Relaxed structures from a DFT study of Al at the coincidence interface of Mo(110) with Ru(0001)

They can include metastable forms and reference structures, such as a clean host or a free molecule. Learned potentials proposed many of the starting structures, and made any amorphous part.

A periodic cell (AlMo89Ru64), relaxed in r2SCAN with the first 31 atoms held:
154
Lattice="-5.4571 -7.7175 0 11.8238 -2.5725 0 -0.0549 -0.0776 21.9907" pbc="T T T"
Ru -0.762 -8.306 18.39
Ru -5.352 -7.652 18.4
Ru 6.519 -7.525 18.443
Ru 1.784 -7.045 18.424
Ru 4.373 -6.079 18.427
Ru -0.421 -5.485 18.424
Ru 6.842 -4.699 18.4
Ru 9.372 -3.754 18.443
Ru 4.514 -3.25 18.439
Ru -0.374 -2.723 18.427
Ru 2.247 -1.646 18.439
Ru 4.053 -8.742 18.524
Ru -2.884 -6.584 18.488
Ru 9.046 -6.485 18.524
Ru 7.026 -2.016 18.488
Ru 2.083 -4.283 18.559
Mo -3.232 -7.916 20.695
Mo 2.267 -7.928 20.73
Mo 4.991 -7.882 20.741
Mo 7.729 -7.918 20.704
Mo -0.415 -7.815 20.73
Mo 1.317 -5.367 20.724
Mo 6.768 -5.431 20.709
Mo -1.415 -5.324 20.73
Mo 4.039 -5.251 20.724
Mo 9.545 -5.314 20.741
Mo 0.518 -2.761 20.724
Mo 5.887 -2.788 20.695
Mo 11.262 -2.821 20.709
Mo 3.181 -2.73 20.727
Mo 8.598 -2.744 20.704
Mo 1.395 -9.118 0.949
Mo -2.248 -6.543 0.948
Mo 5.039 -3.97 0.949
Mo 1.393 -1.39 0.95
Mo 4.118 -9.124 0.958
Mo 6.847 -9.126 0.954
Mo 5.939 -6.55 0.967
Mo 0.49 -6.537 0.983
Mo 3.21 -6.537 0.965
Mo 8.664 -6.549 0.958
Mo -0.418 -3.971 0.964
Mo 2.307 -3.964 0.971
Mo 7.752 -3.979 0.953
Mo 10.485 -3.977 0.966
Mo 4.129 -1.39 0.953
Mo -3.15 -7.832 3.188
Mo -0.422 -7.824 3.182
Mo 2.306 -7.832 3.182
Mo 5.029 -7.832 3.185
Mo 7.76 -7.835 3.181
Mo -1.338 -5.256 3.182
Mo 1.396 -5.255 3.191
Mo 4.122 -5.253 3.189
Mo 6.849 -5.263 3.179
Mo 9.58 -5.261 3.184
Mo 0.489 -2.684 3.191
Mo 3.218 -2.679 3.177
Mo 5.94 -2.682 3.188
Mo 8.667 -2.688 3.18
Mo 11.394 -2.689 3.178
Mo 1.396 -9.118 5.408
Mo 4.114 -9.111 5.418
Mo 6.851 -9.121 5.406
Mo 8.679 -6.551 5.418
Mo -2.243 -6.543 5.41
Mo 0.486 -6.542 5.403
Mo 3.216 -6.542 5.417
Mo 5.94 -6.547 5.41
Mo -0.423 -3.967 5.414
Mo 2.308 -3.968 5.424
Mo 5.032 -3.971 5.413
Mo 7.757 -3.973 5.407
Mo 10.488 -3.975 5.412
Mo 1.395 -1.398 5.413
Mo 4.121 -1.4 5.416
Mo -3.157 -7.831 7.641
Mo -0.42 -7.833 7.609
Mo 5.037 -7.837 7.622
Mo 7.756 -7.833 7.625
Mo 4.133 -5.254 7.65
Mo 6.849 -5.266 7.633
Mo 9.574 -5.258 7.62
Mo 1.406 -5.236 7.63
Mo 0.487 -2.676 7.65
Mo 3.225 -2.668 7.65
Mo 5.943 -2.687 7.642
Mo 8.669 -2.69 7.627
Mo 11.392 -2.692 7.635
Mo 2.284 -7.803 7.669
Mo -1.301 -5.267 7.669
Mo 6.841 -9.15 9.845
Mo 7.734 -3.991 9.843
Mo 1.427 -9.209 9.859
Mo 4.126 -9.07 9.867
Al 0.442 -6.606 9.857
Mo 5.964 -6.641 9.86
Mo -2.34 -6.544 9.854
Mo 3.249 -6.481 9.86
Mo 8.713 -6.524 9.867
Mo 2.293 -3.988 9.884
Mo 5.013 -3.981 9.89
Mo 10.394 -3.991 9.86
Mo -0.377 -3.919 9.859
Mo 1.393 -1.42 9.89
Mo 4.208 -1.275 9.863
Ru 8.082 -7.765 12.028
Ru 1.161 -5.582 12.046
Ru 8.623 -2.358 12.029
Ru 0.83 -8.323 12.122
Ru -3.888 -7.843 12.118
Ru -1.31 -6.807 12.12
Ru 3.64 -4.597 12.129
Ru 6.171 -3.38 12.116
Ru 1.264 -2.917 12.127
Ru 5.665 -8.871 12.158
Ru 3.391 -7.34 12.173
Ru 5.854 -6.002 12.194
Ru 8.38 -5.007 12.157
Ru -1.238 -4.066 12.171
Ru 3.748 -1.921 12.154
Ru -0.8 -1.293 12.195
Ru -0.732 -8.263 14.216
Ru 6.561 -7.545 14.246
Ru 1.792 -7.073 14.219
Ru -2.932 -6.588 14.23
Ru -0.453 -5.484 14.219
Ru 2.038 -4.344 14.247
Ru 9.335 -3.72 14.246
Ru 7.038 -2.061 14.23
Ru 2.21 -1.628 14.25
Ru 6.378 -10.262 14.264
Ru 4.069 -8.743 14.285
Ru 9.039 -6.467 14.283
Ru 4.296 -6 14.265
Ru 6.836 -4.8 14.263
Ru 4.54 -3.276 14.25
Ru -0.274 -2.766 14.265
Ru 5.646 -8.838 16.343
Ru 0.867 -8.358 16.325
Ru -3.827 -7.881 16.301
Ru 8.141 -7.758 16.318
Ru 3.363 -7.287 16.344
Ru -1.356 -6.786 16.324
Ru 5.915 -6.091 16.343
Ru 1.141 -5.613 16.289
Ru 8.423 -5.015 16.343
Ru 3.619 -4.558 16.332
Ru -1.179 -4.075 16.344
Ru 10.921 -3.843 16.343
Ru 6.116 -3.337 16.299
Ru 1.31 -2.926 16.332
Ru 8.608 -2.302 16.319
Ru 3.811 -1.836 16.302

A periodic cell (AlMo89Ru64), relaxed in r2SCAN with the first 31 atoms held:
154
Lattice="-5.4571 -7.7175 0 11.8238 -2.5725 0 -0.0549 -0.0776 21.9907" pbc="T T T"
Ru -0.762 -8.306 18.39
Ru -5.352 -7.652 18.4
Ru 6.519 -7.525 18.443
Ru 1.784 -7.045 18.424
Ru 4.373 -6.079 18.427
Ru -0.421 -5.485 18.424
Ru 6.842 -4.699 18.4
Ru 9.372 -3.754 18.443
Ru 4.514 -3.25 18.439
Ru -0.374 -2.723 18.427
Ru 2.247 -1.646 18.439
Ru 4.053 -8.742 18.524
Ru -2.884 -6.584 18.488
Ru 9.046 -6.485 18.524
Ru 7.026 -2.016 18.488
Ru 2.083 -4.283 18.559
Mo -3.232 -7.916 20.695
Mo 2.267 -7.928 20.73
Mo 4.991 -7.882 20.741
Mo 7.729 -7.918 20.704
Mo -0.415 -7.815 20.73
Mo 1.317 -5.367 20.724
Mo 6.768 -5.431 20.709
Mo -1.415 -5.324 20.73
Mo 4.039 -5.251 20.724
Mo 9.545 -5.314 20.741
Mo 0.518 -2.761 20.724
Mo 5.887 -2.788 20.695
Mo 11.262 -2.821 20.709
Mo 3.181 -2.73 20.727
Mo 8.598 -2.744 20.704
Mo 1.393 -9.124 0.947
Mo -2.251 -6.549 0.947
Mo 4.115 -9.13 0.959
Mo 6.843 -9.132 0.952
Mo 5.936 -6.556 0.965
Mo 8.661 -6.556 0.958
Mo 0.488 -6.542 0.98
Mo 3.209 -6.544 0.961
Mo -0.422 -3.975 0.961
Mo 2.305 -3.969 0.97
Mo 5.034 -3.974 0.951
Mo 7.75 -3.986 0.952
Mo 10.481 -3.982 0.965
Mo 1.393 -1.397 0.952
Mo 4.127 -1.393 0.953
Mo -3.161 -7.843 3.183
Mo -0.429 -7.84 3.179
Mo 2.299 -7.844 3.184
Mo 5.025 -7.844 3.186
Mo 7.752 -7.847 3.181
Mo -1.343 -5.27 3.184
Mo 1.39 -5.268 3.181
Mo 4.119 -5.267 3.186
Mo 6.843 -5.274 3.175
Mo 9.573 -5.272 3.186
Mo 0.481 -2.694 3.186
Mo 3.21 -2.692 3.182
Mo 5.936 -2.699 3.182
Mo 8.66 -2.701 3.181
Mo 11.389 -2.701 3.176
Mo 1.387 -9.137 5.407
Mo 4.113 -9.137 5.406
Mo 6.847 -9.144 5.419
Mo -2.256 -6.56 5.404
Mo 0.48 -6.557 5.402
Mo 3.204 -6.558 5.414
Mo 5.93 -6.567 5.412
Mo 8.659 -6.562 5.406
Mo -0.428 -3.988 5.415
Mo 2.297 -3.986 5.411
Mo 5.031 -3.993 5.406
Mo 7.741 -3.988 5.419
Mo 10.478 -3.994 5.411
Mo 1.38 -1.411 5.409
Mo 4.117 -1.414 5.4
Mo 2.3 -7.858 7.636
Mo 5.011 -7.856 7.627
Mo 7.748 -7.86 7.63
Mo -0.433 -7.84 7.593
Mo -1.351 -5.278 7.635
Mo 1.383 -5.282 7.63
Mo 4.11 -5.284 7.646
Mo 6.841 -5.297 7.637
Mo 9.568 -5.291 7.625
Mo 0.469 -2.711 7.647
Mo 3.195 -2.723 7.606
Mo 8.657 -2.714 7.631
Mo 11.37 -2.713 7.639
Mo -3.145 -7.88 7.665
Mo 5.9 -2.698 7.666
Mo 6.833 -9.176 9.844
Mo 0.427 -6.638 9.832
Mo 7.721 -4.013 9.845
Al 4.159 -1.36 9.75
Mo 1.438 -9.205 9.877
Mo 4.112 -9.1 9.872
Mo 5.934 -6.677 9.858
Mo 8.696 -6.553 9.867
Mo -2.336 -6.541 9.879
Mo 3.186 -6.503 9.869
Mo -0.371 -3.995 9.867
Mo 2.306 -3.976 9.9
Mo 5.015 -4.032 9.879
Mo 10.376 -4.034 9.862
Mo 1.353 -1.44 9.878
Ru 8.08 -7.754 12.048
Ru 1.155 -5.589 12.027
Ru 0.816 -8.285 12.137
Ru -3.878 -7.837 12.11
Ru -1.269 -6.805 12.138
Ru 3.652 -4.582 12.135
Ru 6.169 -3.365 12.108
Ru 1.272 -2.902 12.133
Ru 8.632 -2.356 12.052
Ru 3.777 -1.876 12.125
Ru 5.664 -8.86 12.157
Ru 3.399 -7.337 12.167
Ru 5.866 -5.993 12.192
Ru 8.393 -5.004 12.157
Ru -1.24 -4.051 12.164
Ru -0.8 -1.277 12.197
Ru -0.73 -8.259 14.228
Ru 6.563 -7.54 14.25
Ru 1.802 -7.068 14.227
Ru -2.938 -6.581 14.247
Ru -0.453 -5.473 14.227
Ru 4.539 -3.254 14.228
Ru 7.045 -2.064 14.247
Ru 2.229 -1.621 14.227
Ru 6.384 -10.256 14.261
Ru 4.068 -8.738 14.286
Ru 9.042 -6.467 14.286
Ru 4.296 -5.993 14.259
Ru 6.839 -4.79 14.258
Ru 2.046 -4.334 14.262
Ru 9.339 -3.716 14.251
Ru -0.268 -2.763 14.26
Ru 5.647 -8.836 16.343
Ru 0.871 -8.355 16.327
Ru -3.826 -7.887 16.299
Ru 8.141 -7.754 16.324
Ru -1.355 -6.78 16.326
Ru 5.915 -6.085 16.34
Ru 1.143 -5.61 16.291
Ru 8.423 -5.013 16.344
Ru 3.628 -4.551 16.331
Ru 6.111 -3.337 16.296
Ru 1.312 -2.915 16.331
Ru 8.612 -2.298 16.325
Ru 3.808 -1.839 16.306
Ru -0.897 -1.268 16.341
Ru 3.368 -7.284 16.352
Ru -1.178 -4.07 16.351

A periodic cell (AlMo89Ru64), relaxed in r2SCAN with the first 31 atoms held:
154
Lattice="-5.4571 -7.7175 0 11.8238 -2.5725 0 -0.0549 -0.0776 21.9907" pbc="T T T"
Ru -0.762 -8.306 18.39
Ru -5.352 -7.652 18.4
Ru 6.519 -7.525 18.443
Ru 1.784 -7.045 18.424
Ru 4.373 -6.079 18.427
Ru -0.421 -5.485 18.424
Ru 6.842 -4.699 18.4
Ru 9.372 -3.754 18.443
Ru 4.514 -3.25 18.439
Ru -0.374 -2.723 18.427
Ru 2.247 -1.646 18.439
Ru 4.053 -8.742 18.524
Ru -2.884 -6.584 18.488
Ru 9.046 -6.485 18.524
Ru 7.026 -2.016 18.488
Ru 2.083 -4.283 18.559
Mo -3.232 -7.916 20.695
Mo 2.267 -7.928 20.73
Mo 4.991 -7.882 20.741
Mo 7.729 -7.918 20.704
Mo -0.415 -7.815 20.73
Mo 1.317 -5.367 20.724
Mo 6.768 -5.431 20.709
Mo -1.415 -5.324 20.73
Mo 4.039 -5.251 20.724
Mo 9.545 -5.314 20.741
Mo 0.518 -2.761 20.724
Mo 5.887 -2.788 20.695
Mo 11.262 -2.821 20.709
Mo 3.181 -2.73 20.727
Mo 8.598 -2.744 20.704
Mo -2.249 -6.541 0.949
Mo 1.393 -9.117 0.951
Mo 4.117 -9.122 0.958
Mo 6.846 -9.126 0.951
Mo 0.492 -6.538 0.977
Mo 3.208 -6.535 0.966
Mo 5.939 -6.549 0.966
Mo 8.66 -6.546 0.955
Mo -0.419 -3.971 0.965
Mo 2.306 -3.963 0.971
Mo 5.035 -3.967 0.952
Mo 7.752 -3.977 0.953
Mo 10.483 -3.975 0.964
Mo 1.395 -1.391 0.956
Mo 4.128 -1.388 0.953
Mo -3.154 -7.831 3.186
Mo -0.427 -7.823 3.184
Mo 2.304 -7.83 3.185
Mo 5.027 -7.83 3.183
Mo 7.758 -7.835 3.184
Mo -1.339 -5.253 3.176
Mo 4.124 -5.252 3.184
Mo 6.844 -5.258 3.178
Mo 9.58 -5.259 3.186
Mo 1.394 -5.25 3.191
Mo 0.485 -2.677 3.187
Mo 3.216 -2.678 3.183
Mo 5.936 -2.681 3.186
Mo 8.665 -2.686 3.181
Mo 11.391 -2.687 3.175
Mo 1.391 -9.113 5.407
Mo 4.127 -9.12 5.416
Mo 6.845 -9.116 5.406
Mo -2.245 -6.54 5.41
Mo 0.482 -6.537 5.413
Mo 3.212 -6.536 5.413
Mo 5.935 -6.543 5.41
Mo 8.666 -6.542 5.406
Mo -0.427 -3.969 5.413
Mo 2.307 -3.964 5.418
Mo 5.022 -3.962 5.423
Mo 7.752 -3.968 5.406
Mo 10.483 -3.97 5.412
Mo 1.39 -1.394 5.402
Mo 4.123 -1.394 5.422
Mo -3.148 -7.816 7.635
Mo -0.418 -7.817 7.62
Mo 2.306 -7.819 7.635
Mo 5.02 -7.826 7.619
Mo 7.756 -7.83 7.625
Mo 4.126 -5.252 7.646
Mo 6.846 -5.265 7.633
Mo 9.566 -5.258 7.618
Mo -1.337 -5.245 7.635
Mo 1.4 -5.243 7.633
Mo 0.472 -2.686 7.636
Mo 5.943 -2.683 7.644
Mo 8.652 -2.677 7.628
Mo 11.414 -2.703 7.663
Mo 3.189 -2.649 7.681
Mo 6.835 -9.111 9.83
Mo 0.456 -6.557 9.832
Mo 7.724 -3.989 9.843
Mo 1.42 -9.153 9.867
Mo 4.139 -9.076 9.864
Mo 5.964 -6.644 9.857
Mo -2.312 -6.546 9.858
Mo 3.207 -6.477 9.876
Mo 8.7 -6.524 9.862
Mo 2.309 -3.995 9.884
Mo 4.999 -3.972 9.884
Mo 10.335 -3.986 9.857
Mo -0.359 -3.916 9.87
Al 1.366 -1.426 9.894
Mo 4.223 -1.293 9.861
Ru 8.072 -7.767 12.028
Ru 8.626 -2.362 12.026
Ru 0.818 -8.301 12.149
Ru -3.859 -7.857 12.107
Ru -1.295 -6.82 12.149
Ru 1.163 -5.609 12.053
Ru 3.643 -4.588 12.14
Ru 6.178 -3.369 12.108
Ru 1.291 -2.909 12.129
Ru 3.761 -1.939 12.146
Ru 5.67 -8.876 12.159
Ru 3.383 -7.357 12.166
Ru 5.858 -6.001 12.191
Ru 8.382 -5.015 12.156
Ru -1.247 -4.087 12.163
Ru -0.815 -1.296 12.174
Ru -0.73 -8.269 14.237
Ru 6.559 -7.544 14.245
Ru 1.799 -7.073 14.234
Ru -2.942 -6.593 14.229
Ru -0.451 -5.484 14.227
Ru 9.345 -3.723 14.236
Ru -0.272 -2.773 14.248
Ru 7.043 -2.066 14.243
Ru 2.216 -1.626 14.239
Ru 4.069 -8.745 14.287
Ru -5.442 -7.694 14.251
Ru 9.042 -6.476 14.283
Ru 4.294 -6.003 14.26
Ru 6.838 -4.8 14.26
Ru 2.042 -4.328 14.26
Ru 4.549 -3.277 14.254
Ru 5.649 -8.842 16.339
Ru 0.873 -8.361 16.332
Ru -3.829 -7.885 16.299
Ru 8.14 -7.759 16.317
Ru -1.359 -6.785 16.323
Ru 5.913 -6.089 16.343
Ru 1.144 -5.609 16.294
Ru 8.425 -5.016 16.34
Ru 3.625 -4.561 16.335
Ru -1.178 -4.07 16.344
Ru 6.12 -3.34 16.304
Ru 1.306 -2.918 16.333
Ru 8.615 -2.305 16.32
Ru 3.805 -1.842 16.302
Ru -0.898 -1.275 16.332
Ru 3.368 -7.29 16.351

A periodic cell (AlMo89Ru64), relaxed in r2SCAN with the first 31 atoms held:
154
Lattice="-5.4571 -7.7175 0 11.8238 -2.5725 0 -0.0549 -0.0776 21.9907" pbc="T T T"
Ru -0.762 -8.306 18.39
Ru -5.352 -7.652 18.4
Ru 6.519 -7.525 18.443
Ru 1.784 -7.045 18.424
Ru 4.373 -6.079 18.427
Ru -0.421 -5.485 18.424
Ru 6.842 -4.699 18.4
Ru 9.372 -3.754 18.443
Ru 4.514 -3.25 18.439
Ru -0.374 -2.723 18.427
Ru 2.247 -1.646 18.439
Ru 4.053 -8.742 18.524
Ru -2.884 -6.584 18.488
Ru 9.046 -6.485 18.524
Ru 7.026 -2.016 18.488
Ru 2.083 -4.283 18.559
Mo -3.232 -7.916 20.695
Mo 2.267 -7.928 20.73
Mo 4.991 -7.882 20.741
Mo 7.729 -7.918 20.704
Mo -0.415 -7.815 20.73
Mo 1.317 -5.367 20.724
Mo 6.768 -5.431 20.709
Mo -1.415 -5.324 20.73
Mo 4.039 -5.251 20.724
Mo 9.545 -5.314 20.741
Mo 0.518 -2.761 20.724
Mo 5.887 -2.788 20.695
Mo 11.262 -2.821 20.709
Mo 3.181 -2.73 20.727
Mo 8.598 -2.744 20.704
Mo 1.401 -9.122 0.948
Mo -2.239 -6.548 0.944
Mo 4.125 -9.127 0.958
Mo 6.853 -9.129 0.952
Mo 5.943 -6.551 0.961
Mo 8.67 -6.553 0.958
Mo 0.497 -6.54 0.98
Mo 3.217 -6.542 0.965
Mo -0.411 -3.975 0.963
Mo 2.315 -3.968 0.969
Mo 5.044 -3.972 0.953
Mo 7.759 -3.982 0.952
Mo 10.491 -3.979 0.965
Mo 1.402 -1.396 0.951
Mo 4.136 -1.392 0.953
Mo -3.142 -7.838 3.184
Mo -0.409 -7.835 3.182
Mo 2.317 -7.838 3.184
Mo 5.042 -7.84 3.185
Mo 7.77 -7.841 3.172
Mo -1.324 -5.263 3.184
Mo 1.411 -5.263 3.187
Mo 4.137 -5.262 3.186
Mo 6.861 -5.268 3.179
Mo 9.591 -5.266 3.182
Mo 0.502 -2.69 3.182
Mo 3.229 -2.689 3.182
Mo 5.953 -2.691 3.185
Mo 8.677 -2.694 3.18
Mo 11.408 -2.697 3.175
Mo 1.421 -9.132 5.422
Mo 4.136 -9.125 5.405
Mo 6.87 -9.128 5.403
Mo -2.226 -6.554 5.407
Mo 0.507 -6.554 5.412
Mo 3.235 -6.551 5.417
Mo 5.958 -6.556 5.413
Mo 8.684 -6.558 5.4
Mo -0.398 -3.984 5.407
Mo 2.322 -3.974 5.426
Mo 5.053 -3.981 5.411
Mo 7.774 -3.979 5.41
Mo 10.506 -3.985 5.392
Mo 1.416 -1.411 5.406
Mo 4.144 -1.406 5.416
Mo -3.123 -7.844 7.639
Mo -0.4 -7.836 7.619
Mo 2.334 -7.84 7.643
Mo 5.051 -7.844 7.632
Mo 7.79 -7.846 7.626
Mo -1.31 -5.267 7.631
Mo 1.429 -5.268 7.635
Mo 6.871 -5.278 7.636
Mo 9.599 -5.292 7.591
Mo 3.252 -2.693 7.647
Mo 5.96 -2.693 7.644
Mo 11.426 -2.685 7.597
Mo 4.152 -5.27 7.651
Mo 0.492 -2.679 7.658
Mo 8.723 -2.721 7.667
Al 10.46 -4.013 9.732
Mo 6.856 -9.185 9.849
Mo 0.485 -6.589 9.829
Mo 1.441 -9.175 9.867
Mo 4.141 -9.083 9.89
Mo 6.004 -6.671 9.854
Mo -2.284 -6.549 9.861
Mo 3.256 -6.494 9.886
Mo 8.745 -6.506 9.865
Mo -0.33 -3.995 9.874
Mo 2.321 -3.98 9.888
Mo 5.042 -4.013 9.882
Mo 7.733 -3.992 9.852
Mo 1.443 -1.44 9.873
Mo 4.216 -1.322 9.859
Ru 8.076 -7.751 12.022
Ru 5.657 -8.838 12.15
Ru 0.807 -8.301 12.145
Ru -3.89 -7.831 12.109
Ru -1.301 -6.815 12.142
Ru 1.142 -5.59 12.056
Ru 3.63 -4.574 12.137
Ru 6.157 -3.357 12.116
Ru 1.258 -2.902 12.127
Ru 8.586 -2.333 12.06
Ru 3.36 -7.337 12.188
Ru 5.818 -5.995 12.184
Ru 8.377 -4.991 12.151
Ru -1.26 -4.075 12.161
Ru 3.725 -1.915 12.159
Ru -0.859 -1.288 12.154
Ru 6.359 -10.264 14.223
Ru -0.745 -8.262 14.233
Ru 6.554 -7.536 14.242
Ru 1.781 -7.061 14.238
Ru -2.948 -6.582 14.24
Ru -0.465 -5.473 14.228
Ru 9.321 -3.712 14.235
Ru -0.289 -2.759 14.233
Ru 7.033 -2.058 14.248
Ru 2.197 -1.616 14.249
Ru 4.06 -8.731 14.289
Ru 9.032 -6.466 14.286
Ru 4.277 -5.992 14.264
Ru 6.827 -4.798 14.252
Ru 2.036 -4.323 14.265
Ru 4.535 -3.266 14.253
Ru 5.648 -8.841 16.334
Ru 0.863 -8.357 16.332
Ru -3.845 -7.876 16.297
Ru 8.136 -7.752 16.32
Ru -1.366 -6.78 16.329
Ru 5.909 -6.087 16.342
Ru 1.135 -5.603 16.297
Ru 8.419 -5.008 16.339
Ru 3.617 -4.555 16.339
Ru -1.182 -4.063 16.343
Ru 10.917 -3.839 16.334
Ru 6.113 -3.339 16.301
Ru 1.295 -2.915 16.331
Ru 8.609 -2.3 16.32
Ru 3.799 -1.837 16.308
Ru 3.362 -7.283 16.354

A periodic cell (AlMo89Ru64), relaxed in r2SCAN with the first 31 atoms held:
154
Lattice="-5.4571 -7.7175 0 11.8238 -2.5725 0 -0.0549 -0.0776 21.9907" pbc="T T T"
Ru -0.762 -8.306 18.39
Ru -5.352 -7.652 18.4
Ru 6.519 -7.525 18.443
Ru 1.784 -7.045 18.424
Ru 4.373 -6.079 18.427
Ru -0.421 -5.485 18.424
Ru 6.842 -4.699 18.4
Ru 9.372 -3.754 18.443
Ru 4.514 -3.25 18.439
Ru -0.374 -2.723 18.427
Ru 2.247 -1.646 18.439
Ru 4.053 -8.742 18.524
Ru -2.884 -6.584 18.488
Ru 9.046 -6.485 18.524
Ru 7.026 -2.016 18.488
Ru 2.083 -4.283 18.559
Mo -3.232 -7.916 20.695
Mo 2.267 -7.928 20.73
Mo 4.991 -7.882 20.741
Mo 7.729 -7.918 20.704
Mo -0.415 -7.815 20.73
Mo 1.317 -5.367 20.724
Mo 6.768 -5.431 20.709
Mo -1.415 -5.324 20.73
Mo 4.039 -5.251 20.724
Mo 9.545 -5.314 20.741
Mo 0.518 -2.761 20.724
Mo 5.887 -2.788 20.695
Mo 11.262 -2.821 20.709
Mo 3.181 -2.73 20.727
Mo 8.598 -2.744 20.704
Mo -2.241 -6.542 0.949
Mo 1.4 -9.115 0.95
Mo 4.126 -9.121 0.962
Mo 6.853 -9.122 0.954
Mo 0.494 -6.533 0.98
Mo 3.215 -6.534 0.965
Mo 5.942 -6.545 0.965
Mo 8.668 -6.547 0.959
Mo -0.415 -3.968 0.967
Mo 2.314 -3.961 0.971
Mo 5.041 -3.966 0.951
Mo 7.759 -3.979 0.954
Mo 10.49 -3.974 0.958
Mo 1.399 -1.387 0.957
Mo 4.135 -1.385 0.951
Mo -3.138 -7.83 3.183
Mo -0.421 -7.818 3.191
Mo 2.313 -7.825 3.181
Mo 5.036 -7.824 3.183
Mo 7.769 -7.83 3.172
Mo -1.325 -5.254 3.183
Mo 1.406 -5.251 3.187
Mo 4.14 -5.253 3.194
Mo 6.853 -5.253 3.172
Mo 9.591 -5.253 3.187
Mo 0.495 -2.676 3.188
Mo 3.226 -2.676 3.182
Mo 5.948 -2.678 3.181
Mo 8.678 -2.684 3.182
Mo 11.404 -2.686 3.182
Mo 1.411 -9.11 5.41
Mo 4.13 -9.11 5.397
Mo 6.859 -9.126 5.382
Mo 5.983 -6.557 5.435
Mo -2.256 -6.519 5.438
Mo 0.507 -6.537 5.41
Mo 3.224 -6.528 5.412
Mo 8.69 -6.522 5.379
Mo -0.399 -3.962 5.41
Mo 2.32 -3.956 5.422
Mo 5.043 -3.959 5.408
Mo 7.77 -3.958 5.398
Mo 10.503 -3.967 5.408
Mo 1.409 -1.396 5.406
Mo 4.143 -1.389 5.417
Mo -3.127 -7.849 7.646
Mo -0.406 -7.812 7.617
Mo 2.336 -7.821 7.637
Mo 5.017 -7.823 7.617
Al 7.785 -7.821 7.629
Mo 9.583 -5.273 7.608
Mo -1.283 -5.242 7.632
Mo 1.422 -5.238 7.637
Mo 4.152 -5.248 7.645
Mo 6.857 -5.225 7.621
Mo 3.234 -2.666 7.648
Mo 5.965 -2.673 7.643
Mo 8.687 -2.674 7.63
Mo 11.424 -2.665 7.625
Mo 0.504 -2.67 7.654
Mo 6.059 -6.651 9.796
Mo 0.498 -6.573 9.83
Mo -2.297 -6.503 9.822
Mo 7.765 -3.963 9.84
Mo 1.442 -9.154 9.863
Mo 6.863 -9.156 9.864
Mo 4.151 -9.07 9.868
Mo 3.255 -6.467 9.887
Mo 8.735 -6.495 9.87
Mo 2.325 -3.966 9.889
Mo 5.03 -3.974 9.882
Mo 10.405 -3.98 9.863
Mo -0.343 -3.934 9.876
Mo 1.415 -1.421 9.891
Mo 4.213 -1.296 9.86
Ru 8.079 -7.774 12.014
Ru 1.146 -5.589 12.047
Ru 8.629 -2.365 12.033
Ru 0.805 -8.309 12.144
Ru -3.883 -7.84 12.12
Ru -1.303 -6.816 12.121
Ru 5.818 -6.004 12.148
Ru 8.378 -5.01 12.148
Ru 3.633 -4.578 12.14
Ru 6.169 -3.364 12.103
Ru 1.266 -2.915 12.139
Ru 5.658 -8.872 12.153
Ru 3.358 -7.364 12.172
Ru -1.252 -4.085 12.158
Ru 3.729 -1.926 12.153
Ru -0.807 -1.293 12.19
Ru -0.745 -8.266 14.226
Ru 6.554 -7.536 14.234
Ru 1.783 -7.071 14.232
Ru -2.939 -6.584 14.24
Ru -0.457 -5.485 14.228
Ru 6.824 -4.806 14.243
Ru 9.33 -3.724 14.243
Ru 7.039 -2.066 14.242
Ru 6.374 -10.262 14.262
Ru 4.063 -8.745 14.288
Ru 9.034 -6.472 14.284
Ru 4.286 -6.004 14.253
Ru 2.044 -4.333 14.27
Ru 4.542 -3.274 14.25
Ru -0.28 -2.775 14.26
Ru 2.202 -1.625 14.256
Ru 5.647 -8.836 16.339
Ru 0.865 -8.362 16.33
Ru -3.832 -7.879 16.304
Ru 8.135 -7.755 16.316
Ru 3.364 -7.287 16.349
Ru -1.362 -6.785 16.328
Ru 5.91 -6.092 16.338
Ru 1.138 -5.61 16.295
Ru 8.417 -5.015 16.34
Ru 3.623 -4.561 16.337
Ru -1.185 -4.073 16.349
Ru 10.92 -3.844 16.341
Ru 6.118 -3.342 16.298
Ru 1.302 -2.922 16.338
Ru 8.609 -2.304 16.32
Ru 3.805 -1.842 16.306
